Relaxed structures: amorphous Al32Zn25P23B20 oxide

A learned potential made each cell by melting and quenching, and DFT then relaxed it at 0 K.

A cell of the glass, with its volume free (Al13B8O64P9Zn10), relaxed in r2SCAN+rVV10:
104
Lattice="10.9411 0 0 0 10.9411 0 0 0 10.9411" pbc="T T T"
O 1.205 1.829 0.132
B 8.795 6.163 0.436
B 4.019 5.011 0.452
O 10.789 8.583 0.614
Zn 2.973 2.325 0.659
O 5.292 5.284 0.691
O 2.945 5.96 0.716
O 6.946 2.151 0.815
Al 8.457 2.993 0.761
Al 5.983 6.883 0.775
O 7.731 7.043 0.824
O 8.574 4.755 0.865
O 6.38 10.628 1.035
O 4.568 1.411 1.14
B 0.08 7.395 1.201
O 10.046 6.419 1.306
Zn 8.028 9.091 1.292
P 5.995 1.125 1.438
Al 10.791 1.697 1.36
O 10.007 0.208 1.822
O 1.283 7.219 1.801
O 0.717 4.372 1.928
B 2.375 6.431 1.94
O 9.518 2.871 2.22
Al 9.93 4.745 2.159
O 5.499 7.671 2.267
O 2.948 3.455 2.461
O 0.954 2.011 2.761
P 1.476 3.436 2.932
O 6.251 1.16 3.003
O 8.56 9.707 3
B 9.474 10.752 2.985
O 2.951 6.211 3.142
O 5.649 5.56 3.721
P 5.622 7.115 3.704
O 7.363 3.267 3.808
Zn 3.988 4.486 3.832
O 9.518 5.185 3.772
O 0.553 9.341 4.063
O 9.722 0.454 4.227
P 6.256 2.278 4.163
Zn 9.295 2.451 4.183
O 7.033 7.401 4.235
O 1.31 3.974 4.332
O 4.902 2.863 4.375
Zn 7.667 5.327 4.357
O 4.5 7.691 4.541
B 0.154 8.168 4.581
O 0.974 7.074 4.685
Zn 8.05 8.961 4.668
Al 2.804 7.082 4.827
Zn 0.01 5.311 5.044
Al 0.276 10.746 5.096
O 9.806 8.012 5.211
O 6.72 1.443 5.348
O 1.193 1.15 5.523
O 3.087 5.528 5.759
O 9.506 3.16 5.96
O 8.211 5.321 6.206
O 7.088 9.651 6.17
O 2.702 8.257 6.251
O 0.087 9.844 6.663
O 2.381 3.425 6.895
P 8.659 4.048 6.9
Al 9.989 8.445 6.909
Al 1.522 1.908 6.987
P 2.364 4.932 6.991
O 0.86 5.414 6.984
Al 6.663 1.793 7.055
O 4.169 10.134 7.138
O 7.399 3.301 7.405
P 3.597 8.651 7.396
O 4.808 7.72 7.502
O 5.044 1.472 7.583
P 7.52 10.038 7.561
O 7.706 0.594 7.786
O 8.872 9.407 7.864
O 2.635 0.967 7.988
O 9.858 7.038 7.976
P 4.039 0.465 8.12
O 9.498 4.389 8.135
Zn 10.573 0.01 8.182
O 0.186 1.804 8.183
O 3.001 5.39 8.296
O 7.471 6.939 8.523
O 6.509 9.533 8.611
Al 10.812 5.529 8.653
Al 6.034 7.808 8.731
O 2.914 8.761 8.731
B 8.741 6.799 8.845
Zn 1.282 8.377 9.531
O 4.307 0.118 9.559
O 0.761 4.177 9.553
O 0.035 9.801 9.64
O 1.034 6.549 9.659
Al 0.215 2.54 9.766
Al 2.174 5.195 9.92
O 9.245 6.246 10.001
O 5.46 7.921 10.391
Zn 5.457 9.888 10.456
O 3.454 4.033 10.61
B 10.086 9.362 10.611
O 8.784 9.569 10.6
O 9.715 2.262 10.745

A cell of the glass, with its volume free (Al12B7O61P9Zn10), relaxed in r2SCAN+rVV10:
99
Lattice="10.8366 0 0 0 10.8366 0 0 0 10.8366" pbc="T T T"
O 4.447 8.582 0.044
O 6.79 2.987 0.324
Zn 1.859 7.395 0.347
O 0.269 2.762 0.583
O 1.949 9.232 0.859
B 5.09 0.763 1.006
O 2.814 4.123 0.999
O 3.796 0.367 1.117
O 8.942 2.004 1.495
O 0.123 0.501 1.593
P 10.431 1.948 1.68
O 1.448 6.138 1.685
Zn 9.557 7.569 1.724
O 5.853 1.274 2.013
Al 7.295 2.469 2.033
O 8.148 6.357 2.001
Al 1.043 9.982 2.138
P 2.524 5.176 2.151
O 3.843 5.873 2.431
O 7.012 4.195 2.603
O 10.594 8.848 2.672
O 0.021 2.492 3.052
P 7.494 5.525 3.089
O 2.112 4.362 3.335
O 4.318 8.381 3.577
O 1.984 10.198 3.587
O 7.634 1.866 3.685
O 6.356 6.319 3.737
Al 4.668 6.698 3.73
B 9.853 9.162 3.819
Zn 6.162 0.768 4.01
Al 1.389 2.934 4.019
O 2.656 1.714 4.064
O 8.799 8.403 4.099
B 4.973 9.407 4.071
O 8.579 5.332 4.217
O 4.337 10.706 4.163
O 6.282 9.489 4.445
P 2.816 0.256 4.473
O 10.256 10.291 4.531
O 1.587 6.77 5.093
O 4.062 6.371 5.342
Zn 7.99 2.359 5.427
Al 7.619 8.75 5.366
O 0.894 3.51 5.557
B 8.644 5.048 5.572
Zn 0.538 5.34 5.806
O 2.594 0.077 5.948
O 6.315 1.413 5.968
O 9.649 1.415 6.007
P 2.764 6.731 6.045
P 9.786 10.713 5.995
O 7.843 4.121 6.233
O 8.394 10.129 6.16
O 9.606 5.556 6.367
O 7.552 7.487 6.543
O 2.852 7.998 6.943
Zn 0.085 2.595 6.972
O 5.249 10.23 6.999
O 0.004 10.272 6.951
O 2.494 5.701 7.198
P 5.861 0.751 7.257
Zn 3.434 9.788 7.343
B 8.403 7.246 7.577
O 4.834 1.724 7.927
O 9.487 7.972 7.922
Al 8.444 4.434 7.958
O 7.029 0.668 8.256
O 1.21 1.87 8.418
O 9.906 3.559 8.361
O 8.091 6.147 8.469
Zn 3.053 1.69 8.557
Al 2.822 6.842 8.578
Zn 0.853 10.795 8.616
O 4.535 7.41 8.74
O 7.167 3.651 8.97
O 2.849 10.473 9.137
O 1.329 7.535 9.316
O 6.364 8.998 9.311
Al 10.445 8.087 9.352
Zn 5.616 2.507 9.619
Al 0.044 2.731 9.633
O 9.928 1.182 9.684
O 3.7 3.242 9.742
O 1.34 4.122 9.704
O 10.598 9.772 9.847
Al 6.949 10.579 9.758
P 5.426 7.935 9.864
O 3.156 5.744 10.019
B 9.616 10.775 10.09
B 7.512 3.782 10.325
P 2.715 4.295 10.252
Al 8.039 6.35 10.296
O 5.636 0.6 10.549
O 6.327 6.878 10.526
O 8.42 10.378 10.591
O 8.414 4.706 10.699
O 9.478 7.338 10.657
Al 3.3 9.971 10.816

A cell of the glass, with its volume free (Al13B8O63P9Zn9), relaxed in r2SCAN+rVV10:
102
Lattice="10.6709 0 0 0 10.6709 0 0 0 10.6709" pbc="T T T"
O 3.151 8.22 0.072
Al 6.665 2.764 0.237
P 2.628 6.817 0.447
Zn 3.589 3.833 0.534
O 6.892 6.083 0.484
Al 7.224 7.866 0.543
O 5.938 1.246 0.639
P 9.637 2.812 0.867
O 3.654 1.905 0.953
O 5.595 3.936 1.014
O 10.198 4.249 1.051
O 8.154 2.833 1.2
O 5.873 8.808 1.179
B 4.763 1.209 1.308
O 1.534 10.294 1.479
Zn 1.833 1.724 1.646
O 1.857 3.857 1.658
O 10.398 1.927 1.882
B 0.653 4.461 1.892
Al 6.374 5.222 1.95
O 2.499 6.622 1.898
O 10.091 8.985 1.897
O 8.098 7.496 2.105
O 4.717 0.419 2.504
P 0.709 9.651 2.562
P 8.866 8.56 2.863
Zn 6.031 9.592 2.917
O 0.419 5.224 2.992
O 5.215 6.078 2.978
O 7.659 4.752 3.168
O 8.011 9.763 3.185
O 2.676 1.292 3.473
Zn 2.285 5.539 3.532
O 1.401 8.642 3.458
B 3.949 0.861 3.626
O 0.065 10.553 3.646
Zn 9.929 1.622 3.818
Zn 9.374 5.771 3.754
B 7.495 3.558 3.896
O 9.557 7.833 4.021
O 6.309 2.956 4.074
O 5.49 8.278 4.231
P 5 6.863 4.291
O 8.618 2.995 4.486
O 3.46 6.816 4.586
O 4.6 0.851 4.813
O 2.685 3.957 4.753
Al 0.414 9.003 5.007
Zn 2.019 2.016 5.116
O 0.211 2.399 5.324
Al 5.675 2.049 5.438
O 5.697 6.1 5.444
O 9.813 5.189 5.617
B 3.482 4.11 5.799
O 1.596 10.165 5.774
Al 9.664 3.476 5.877
O 0.724 7.496 5.938
O 9.612 9.623 5.883
O 4.633 3.366 6.109
Zn 2.488 6.955 6.32
O 6.75 1.275 6.629
O 8.608 7.431 6.642
Al 5.467 4.915 6.706
O 3.427 5.152 6.721
Al 10.139 6.499 6.701
O 6.981 4.034 6.857
P 8.85 8.894 6.949
O 2.475 1.408 7.097
O 7.461 9.607 7.095
P 1.587 0.079 7.179
O 0.219 0.633 7.561
O 9.173 3.411 7.611
P 7.263 0.39 7.751
P 7.845 3.965 8.137
O 2.129 9.735 8.166
O 0.045 6.238 8.327
O 2.398 6.704 8.321
O 9.615 8.928 8.269
O 8.513 0.788 8.438
O 5.238 5.394 8.407
Al 3.479 5.306 8.657
O 7.933 5.397 8.689
O 6.166 0.046 8.764
O 4.472 1.715 8.822
Al 2.772 2.113 8.791
B 1.164 6.552 8.954
B 4.918 0.528 9.196
Al 10.417 0.994 9.214
O 7.172 3.116 9.23
O 2.819 3.796 9.167
Al 6.472 6.121 9.429
O 5.998 7.789 9.555
B 9.45 9.215 9.667
O 1.537 1.333 9.778
O 4.201 10.288 9.922
O 9.828 2.385 10.116
Zn 2.035 10.081 10.133
O 10.337 10.141 10.108
O 8.506 8.585 10.332
O 1.239 6.656 10.377
Al 4.848 8.76 10.446
O 3.628 5.806 10.493

A cell of the glass, with its volume free (Al11B8O61P9Zn10), relaxed in r2SCAN+rVV10:
99
Lattice="10.5999 0 0 0 10.5999 0 0 0 10.5999" pbc="T T T"
O 8.668 9.54 0.049
O 10.086 5.372 0.053
Al 1.94 7.863 0.147
Al 7.025 2.901 0.18
Al 4.996 7.988 0.394
O 5.766 9.561 0.412
Zn 7.704 6.283 0.538
O 0.393 8.687 0.516
O 3.328 0.312 0.84
P 0.821 4.884 0.798
O 0.401 1.343 0.925
O 6.911 4.559 0.973
P 9.539 8.772 1.052
O 1.514 6.171 1.221
O 3.415 7.791 1.154
O 5.965 1.88 1.296
O 4.072 5.1 1.383
O 8.974 7.408 1.357
O 6.145 7.138 1.543
O 2.972 2.904 1.933
Zn 5.085 0.076 1.967
Zn 2.087 1.279 2.026
O 8.043 2.541 2.022
O 0.368 4.072 1.952
B 7.009 1.605 2.165
Zn 9.935 2.467 2.19
O 9.595 9.582 2.384
P 3.794 4.02 2.487
Al 3.052 6.628 2.484
O 6.936 0.525 2.934
Zn 6.816 4.185 2.963
P 6.038 7.223 3.088
O 5.011 3.568 3.238
O 2.059 0.003 3.449
O 2.883 4.974 3.362
O 4.551 7.247 3.409
O 1.814 7.604 3.375
Zn 0.551 9.406 3.493
O 6.729 8.488 3.561
O 6.695 6.008 3.755
O 4.425 10.076 3.781
Zn 8.058 9.935 3.904
O 10.513 2.184 3.994
B 3.137 10.102 4.143
B 1.172 7.168 4.513
O 9.641 0.036 4.904
O 0.217 8.125 4.955
P 9.805 1.543 5.157
O 7.101 4.11 5.227
Al 2.779 4.966 5.234
O 1.396 6.042 5.173
Zn 5.478 8.903 5.181
O 8.376 2.164 5.322
O 2.812 9.567 5.422
O 2.544 3.248 5.521
O 4.372 5.336 5.533
Al 6.029 5.599 5.661
O 7.029 9.982 5.899
B 7.657 3.16 5.968
O 6.079 7.349 6.141
B 2.177 10.36 6.298
O 2.54 1.059 6.54
O 10.526 1.837 6.468
B 2.39 2.47 6.536
Al 10.576 8.594 6.616
O 1.028 10.041 7.032
O 8.925 8.77 7.077
P 7.805 9.816 7.203
O 7.519 3.076 7.414
O 6.131 5.065 7.443
O 3.365 7.65 7.436
O 8.496 0.54 7.539
O 2.32 5.365 7.487
O 0.82 7.411 7.534
Al 0.912 1.152 7.811
O 1.866 2.763 7.82
Zn 5.271 7.079 7.823
P 2.193 6.872 7.921
B 6.503 3.981 8.081
O 10.295 4.591 8.284
O 6.91 9.458 8.407
Al 1.432 4.294 8.533
Al 8.537 1.893 8.65
O 4.154 0.559 9.006
O 10.277 1.485 9.139
O 8.234 5.867 9.206
O 6.069 3.599 9.325
P 9.291 4.838 9.397
O 2.07 6.682 9.444
O 1.699 0.739 9.546
O 5.305 6.865 9.705
O 8.707 3.438 9.773
O 2.767 9.161 9.758
P 3.164 0.02 9.937
O 7.473 1.304 9.916
Al 7.1 10.167 10.044
B 0.526 1.199 10.216
O 1.548 4.099 10.284
Zn 5.264 5.082 10.439

A cell of the glass, with its volume free (Al13B8O64P9Zn10), relaxed in r2SCAN+rVV10:
104
Lattice="10.7766 0 0 0 10.7766 0 0 0 10.7766" pbc="T T T"
P 1.133 2.015 0.179
O 0.343 3.282 0.339
O 8.882 7.353 0.433
Zn 6.248 9.819 0.618
Al 0.418 10.05 0.617
P 6.659 2.391 0.908
O 5.887 1.054 0.955
O 8.211 2.098 0.973
Zn 9.427 3.712 1.189
B 3.605 6.032 1.194
O 1.885 9.5 1.212
Al 3.483 8.969 1.448
O 1.623 1.47 1.54
O 3.701 7.269 1.694
P 8.276 7.573 1.793
O 7.333 8.728 1.879
O 10.049 10.194 1.918
O 6.295 3.292 2.041
O 3.251 4.984 2.132
Zn 8.691 0.7 2.191
O 7.503 6.261 2.177
Zn 5.138 0.722 2.742
O 9.482 7.71 2.821
O 4.303 9.785 2.795
O 1.033 5.825 2.954
O 9.494 4.285 3.067
Al 1.147 1.846 3.189
P 2.189 4.907 3.249
O 7.097 0.334 3.27
O 10.115 1.89 3.319
O 1.778 3.428 3.342
Al 10.117 9.286 3.41
B 7.06 5.971 3.483
O 5.9 5.373 3.732
O 4.685 2.053 4.016
Zn 6.173 3.351 4.014
Zn 10.136 6.048 3.976
P 9.492 3.14 4.145
O 0.797 9.535 4.269
O 8.936 10.016 4.448
O 1.972 0.863 4.492
O 7.976 6.34 4.453
O 8.068 2.872 4.559
Zn 4.669 9.104 4.551
P 7.44 10.292 4.555
O 2.774 5.163 4.675
O 6.612 9.032 4.667
B 1.555 10.314 5.027
Al 3.622 1.366 5.144
O 10.49 3.399 5.242
Zn 4.669 5.83 5.163
O 4.092 7.602 5.633
O 7.191 0.44 5.723
B 7.737 7.003 5.671
O 10.764 6.109 5.806
O 4.201 10.667 5.879
O 5.183 4.109 5.966
Zn 1.251 4.722 5.981
O 8.72 7.81 6.116
O 1.998 9.978 6.265
O 6.687 6.634 6.463
O 3.464 2.371 6.649
B 3.289 10.187 6.878
Al 10.015 7.101 7.012
B 4.002 7.673 6.993
P 4.754 3.235 7.103
Al 7.051 1.056 7.301
O 5.76 2.178 7.408
O 1.573 3.652 7.599
O 3.886 8.961 7.55
B 0.396 2.978 7.743
O 0.63 1.596 7.8
O 8.585 1.75 7.836
O 4.04 6.609 7.807
O 0.546 7.93 7.833
B 8.754 3.117 7.883
O 10.023 3.636 7.967
O 7.72 3.958 7.981
Al 7.2 6.797 8.129
O 8.858 9.827 8.116
O 3.116 0.213 8.197
Al 2.393 1.916 8.182
O 4.277 3.933 8.365
O 8.966 6.532 8.401
O 6.49 10.636 8.42
Zn 10.055 0.447 8.58
O 6.955 8.321 8.916
P 7.599 9.709 8.974
Al 4.475 5.563 9.128
O 6.257 5.744 9.221
Al 3.567 9.539 9.241
P 0.868 7.988 9.324
O 2.334 8.305 9.526
Al 7.271 4.359 9.601
O 0.018 9.106 9.95
O 2.285 2.143 9.961
Al 9.546 6.227 10.041
O 0.484 6.641 9.972
O 6.404 3.051 10.331
O 7.888 10.121 10.406
O 0.201 0.832 10.457
O 8.719 4.767 10.519
O 3.827 5.637 10.699
O 4.451 9.486 10.739

A cell of the glass, with its volume free (Al13B8O64P9Zn10), relaxed in r2SCAN+rVV10:
104
Lattice="10.8826 0 0 0 10.8826 0 0 0 10.8826" pbc="T T T"
Al 8.542 4.532 0.001
B 8.11 0.181 0.543
O 0.568 2.798 0.472
P 5.674 3.415 0.457
O 2.274 7.781 0.472
O 9.393 10.534 0.589
O 7.175 3.613 0.656
O 5.281 1.988 0.816
O 1.026 5.686 1.038
O 5.435 9.821 1.008
Al 0.322 4.155 1.534
O 9.451 4.532 1.493
O 0.831 10.728 1.519
O 7.432 0.565 1.634
Zn 2.204 1.567 1.641
O 5.045 4.375 1.572
Al 5.453 0.569 1.839
B 5.275 8.829 1.78
Zn 1.68 8.926 1.764
P 10.275 10.405 1.889
O 2.809 3.396 2.017
O 10.284 8.911 2.28
O 3.702 0.412 2.362
O 5.14 7.942 2.649
P 4.002 3.954 2.731
O 9.67 0.435 2.926
Zn 8.331 4.264 3.018
O 0.454 3.432 3.099
Al 7.95 0.846 3.437
O 6.092 0.455 3.537
O 4.727 2.847 3.53
O 3.808 5.156 3.605
O 2.124 9.069 3.61
B 3.247 0.409 3.67
O 7.63 2.574 3.788
O 7.152 5.64 3.826
O 2.015 0.96 3.874
Zn 9.988 7.953 3.894
B 10.585 3.328 4.181
O 0.74 7.18 4.512
Al 6.073 2.682 4.628
O 9.733 4.375 4.559
Zn 4.914 8.196 4.552
P 1.935 8.077 4.74
O 3.999 10.836 4.707
B 5.419 0.101 4.807
O 10.527 2.172 4.934
O 3.231 7.317 4.998
O 8.546 8.024 5.031
O 8.269 0.125 5.068
Al 0.989 1.13 5.238
O 5.944 9.675 5.239
P 6.752 5.558 5.269
Zn 3.386 5.348 5.525
O 6.099 4.2 5.59
Al 7.653 9.464 5.594
O 5.69 1.327 5.716
O 5.847 6.745 5.722
O 2.098 3.956 5.824
O 0.112 10.648 5.954
O 1.788 8.877 6.106
Zn 9.079 1.361 6.314
Al 9.455 4.612 6.255
O 7.969 5.693 6.253
O 1.655 1.715 6.765
Al 8.946 7.412 6.779
O 10.359 8.461 6.898
P 0.541 9.489 6.884
O 10.28 5.946 6.991
O 9.359 3.124 7.143
P 2.004 3.184 7.123
Zn 4.527 1.441 7.243
O 7.759 8.821 7.225
O 4.006 5.696 7.343
Al 5.131 6.982 7.46
O 4.53 8.554 7.68
O 3.382 3.001 7.846
O 3.56 10.762 7.77
B 4.622 9.879 7.924
O 8.436 0.475 8.057
O 0.973 3.815 8.068
O 0.928 9.857 8.264
O 5.788 10.527 8.252
O 6.406 6.58 8.613
Al 7.367 9.891 8.616
Al 10.176 3.038 8.742
Al 10.431 6.006 8.738
O 8.876 6.994 8.651
Zn 2.051 0.391 8.838
Zn 3.851 4.66 8.951
B 8.303 1.167 9.241
O 0.306 1.664 9.251
P 7.55 7.079 9.492
O 8.709 2.362 9.62
O 9.779 4.601 9.576
O 0.803 6.732 9.646
O 7.373 8.545 9.861
O 5.254 3.798 9.961
O 7.594 0.289 10.143
O 2.953 5.615 10.319
B 1.017 1.955 10.386
O 2.226 1.312 10.533
O 7.755 6.152 10.672
P 1.793 6.431 10.809
